Relaxed structures from a DFT study of Al(CH3)F2 adsorbed on Al-terminated Al3Ti(110)

They can include metastable forms and reference structures, such as a clean host or a free molecule. Learned potentials proposed many of the starting structures, and made any amorphous part.

A slab (Al67CF2H3Ti18), relaxed in rev-vdW-DF2 with the first 48 atoms held:
91
Lattice="10.842 0 0 -2.7105 12.9145 0 0 0 25" pbc="T T F"
Al 1.355 2.152 6
Al 4.066 2.152 6
Al 6.776 2.152 6
Al 9.487 2.152 6
Al -1.355 6.457 6
Al 1.355 6.457 6
Al 4.066 6.457 6
Al 6.776 6.457 6
Al -1.355 10.762 6
Al 1.355 10.762 6
Al 4.066 10.762 6
Al 6.776 10.762 6
Al 0 0 7.355
Ti 2.711 0 7.355
Al 5.421 0 7.355
Ti 8.132 0 7.355
Ti 0 4.305 7.355
Al 2.71 4.305 7.355
Ti 5.421 4.305 7.355
Al 8.132 4.305 7.355
Al 0 8.61 7.355
Ti 2.711 8.61 7.355
Al 5.421 8.61 7.355
Ti 8.131 8.61 7.355
Al 1.355 2.152 8.71
Al 4.066 2.152 8.71
Al 6.776 2.152 8.71
Al 9.487 2.152 8.71
Al -1.355 6.457 8.71
Al 1.355 6.457 8.71
Al 4.066 6.457 8.71
Al 6.776 6.457 8.71
Al -1.355 10.762 8.71
Al 1.355 10.762 8.71
Al 4.066 10.762 8.71
Al 6.776 10.762 8.71
Ti 0 0 10.066
Al 2.711 0 10.066
Ti 5.421 0 10.066
Al 8.132 0 10.066
Al 0 4.305 10.066
Ti 2.71 4.305 10.066
Al 5.421 4.305 10.066
Ti 8.132 4.305 10.066
Ti 0 8.61 10.066
Al 2.711 8.61 10.066
Ti 5.421 8.61 10.066
Al 8.131 8.61 10.066
Al 1.357 2.149 11.414
Al 4.069 2.15 11.411
Al 6.781 2.157 11.407
Al 9.491 2.154 11.412
Al 1.351 6.456 11.386
Al 4.062 6.452 11.406
Al 6.772 6.456 11.38
Al 9.48 6.464 11.433
Al -1.362 10.756 11.435
Al 1.351 10.763 11.387
Al 4.062 10.767 11.404
Al 6.772 10.764 11.378
Ti 8.134 0.002 12.781
Ti 0.005 4.324 12.799
Ti 5.424 4.306 12.781
Ti 2.703 8.61 12.767
Ti 8.095 8.609 12.77
Ti 0.006 12.891 12.8
Al -0.012 8.611 12.913
Al 5.385 8.609 12.912
Al 5.429 0.011 12.96
Al 2.717 4.291 12.963
Al 8.14 4.344 13.009
Al -2.702 12.878 13.012
Al 1.388 6.449 14.025
Al 6.739 6.48 13.993
Al 6.741 10.74 13.991
Al 1.387 10.768 14.026
Al 1.355 2.147 14.068
Al 4.066 2.147 14.066
Al 6.784 2.155 14.059
Al 9.495 2.161 14.063
Al 4.064 6.461 14.059
Al 4.065 10.757 14.056
Al -1.319 6.493 14.188
Al -1.32 10.727 14.193
Al 8.226 8.606 15.612
F -1.433 7.195 15.932
F -1.439 10.02 15.935
C 6.996 8.593 17.14
H 6.276 9.427 17.114
H 6.41 7.661 17.195
H 7.569 8.679 18.078

A slab (Al67CF2H3Ti18), relaxed in rev-vdW-DF2 with the first 48 atoms held:
91
Lattice="10.842 0 0 -2.7105 12.9145 0 0 0 25" pbc="T T F"
Al 1.355 2.152 6
Al 4.066 2.152 6
Al 6.776 2.152 6
Al 9.487 2.152 6
Al -1.355 6.457 6
Al 1.355 6.457 6
Al 4.066 6.457 6
Al 6.776 6.457 6
Al -1.355 10.762 6
Al 1.355 10.762 6
Al 4.066 10.762 6
Al 6.776 10.762 6
Al 0 0 7.355
Ti 2.711 0 7.355
Al 5.421 0 7.355
Ti 8.132 0 7.355
Ti 0 4.305 7.355
Al 2.71 4.305 7.355
Ti 5.421 4.305 7.355
Al 8.132 4.305 7.355
Al 0 8.61 7.355
Ti 2.711 8.61 7.355
Al 5.421 8.61 7.355
Ti 8.131 8.61 7.355
Al 1.355 2.152 8.71
Al 4.066 2.152 8.71
Al 6.776 2.152 8.71
Al 9.487 2.152 8.71
Al -1.355 6.457 8.71
Al 1.355 6.457 8.71
Al 4.066 6.457 8.71
Al 6.776 6.457 8.71
Al -1.355 10.762 8.71
Al 1.355 10.762 8.71
Al 4.066 10.762 8.71
Al 6.776 10.762 8.71
Ti 0 0 10.066
Al 2.711 0 10.066
Ti 5.421 0 10.066
Al 8.132 0 10.066
Al 0 4.305 10.066
Ti 2.71 4.305 10.066
Al 5.421 4.305 10.066
Ti 8.132 4.305 10.066
Ti 0 8.61 10.066
Al 2.711 8.61 10.066
Ti 5.421 8.61 10.066
Al 8.131 8.61 10.066
Al 4.059 2.147 11.435
Al 1.351 2.155 11.378
Al 6.772 2.153 11.388
Al 9.483 2.157 11.404
Al -1.35 6.462 11.407
Al 1.359 6.459 11.412
Al 4.068 6.454 11.414
Al 6.779 6.454 11.411
Al -1.36 10.761 11.38
Al 1.348 10.768 11.433
Al 4.062 10.761 11.386
Al 6.772 10.757 11.406
Ti 2.674 -0.001 12.77
Ti 8.123 0.001 12.767
Ti 0.002 4.307 12.781
Ti 5.427 4.282 12.8
Ti 2.716 8.629 12.799
Ti 8.134 8.611 12.781
Al 5.409 0.001 12.913
Al 10.805 -0.001 12.912
Al 2.718 4.269 13.012
Al 8.139 4.316 12.96
Al 0.008 8.649 13.009
Al 5.427 8.596 12.963
Al 1.319 2.13 13.99
Al 6.808 2.158 14.026
Al -1.393 10.785 13.992
Al 4.098 10.755 14.025
Al 9.486 2.148 14.056
Al -1.348 6.46 14.059
Al 1.363 6.466 14.063
Al 4.066 6.452 14.068
Al 6.776 6.452 14.067
Al 6.774 10.766 14.059
Al 4.101 2.118 14.193
Al 1.391 10.799 14.189
Al 2.803 -0.001 15.611
F 3.983 1.412 15.935
F 1.273 11.502 15.933
C 1.571 0 17.137
H 0.907 0.879 17.142
H -1.785 12.021 17.157
H 2.145 0.014 18.078

A slab (Al67CF2H3Ti18), relaxed in rev-vdW-DF2 with the first 48 atoms held:
91
Lattice="10.842 0 0 -2.7105 12.9145 0 0 0 25" pbc="T T F"
Al 1.355 2.152 6
Al 4.066 2.152 6
Al 6.776 2.152 6
Al 9.487 2.152 6
Al -1.355 6.457 6
Al 1.355 6.457 6
Al 4.066 6.457 6
Al 6.776 6.457 6
Al -1.355 10.762 6
Al 1.355 10.762 6
Al 4.066 10.762 6
Al 6.776 10.762 6
Al 0 0 7.355
Ti 2.711 0 7.355
Al 5.421 0 7.355
Ti 8.132 0 7.355
Ti 0 4.305 7.355
Al 2.71 4.305 7.355
Ti 5.421 4.305 7.355
Al 8.132 4.305 7.355
Al 0 8.61 7.355
Ti 2.711 8.61 7.355
Al 5.421 8.61 7.355
Ti 8.131 8.61 7.355
Al 1.355 2.152 8.71
Al 4.066 2.152 8.71
Al 6.776 2.152 8.71
Al 9.487 2.152 8.71
Al -1.355 6.457 8.71
Al 1.355 6.457 8.71
Al 4.066 6.457 8.71
Al 6.776 6.457 8.71
Al -1.355 10.762 8.71
Al 1.355 10.762 8.71
Al 4.066 10.762 8.71
Al 6.776 10.762 8.71
Ti 0 0 10.066
Al 2.711 0 10.066
Ti 5.421 0 10.066
Al 8.132 0 10.066
Al 0 4.305 10.066
Ti 2.71 4.305 10.066
Al 5.421 4.305 10.066
Ti 8.132 4.305 10.066
Ti 0 8.61 10.066
Al 2.711 8.61 10.066
Ti 5.421 8.61 10.066
Al 8.131 8.61 10.066
Al 4.066 2.149 11.38
Al 6.775 2.15 11.381
Al 1.355 2.159 11.412
Al 9.486 2.158 11.413
Al -1.354 6.457 11.395
Al 1.354 6.456 11.398
Al 4.064 6.459 11.409
Al 6.778 6.459 11.407
Al -1.356 10.764 11.409
Al 1.353 10.758 11.408
Al 4.068 10.758 11.409
Al 6.777 10.766 11.409
Ti 2.714 0.007 12.777
Ti 8.122 0.008 12.776
Ti -0.002 4.293 12.804
Ti 5.418 4.303 12.769
Ti 2.709 8.604 12.789
Ti 8.129 8.613 12.79
Al 2.72 4.285 12.931
Al 8.117 4.282 12.932
Al 2.708 12.885 12.943
Al -0.002 0.062 13.009
Al -0.003 8.602 12.983
Al 5.419 8.612 12.973
Al 4.099 2.133 14.012
Al 6.736 2.132 14.014
Al 1.364 6.437 14.029
Al 9.47 6.437 14.027
Al 1.431 2.145 14.136
Al 9.403 2.143 14.139
Al 4.065 6.449 14.063
Al 6.77 6.451 14.062
Al -1.357 10.777 14.061
Al 1.346 10.766 14.063
Al 4.065 10.767 14.064
Al 6.772 10.777 14.059
Al -0.002 3.995 15.656
F 1.306 2.688 15.921
F 9.532 2.689 15.922
C -0.002 5.11 17.267
H -0.889 5.765 17.309
H 0.885 5.762 17.312
H -0.005 4.485 18.175
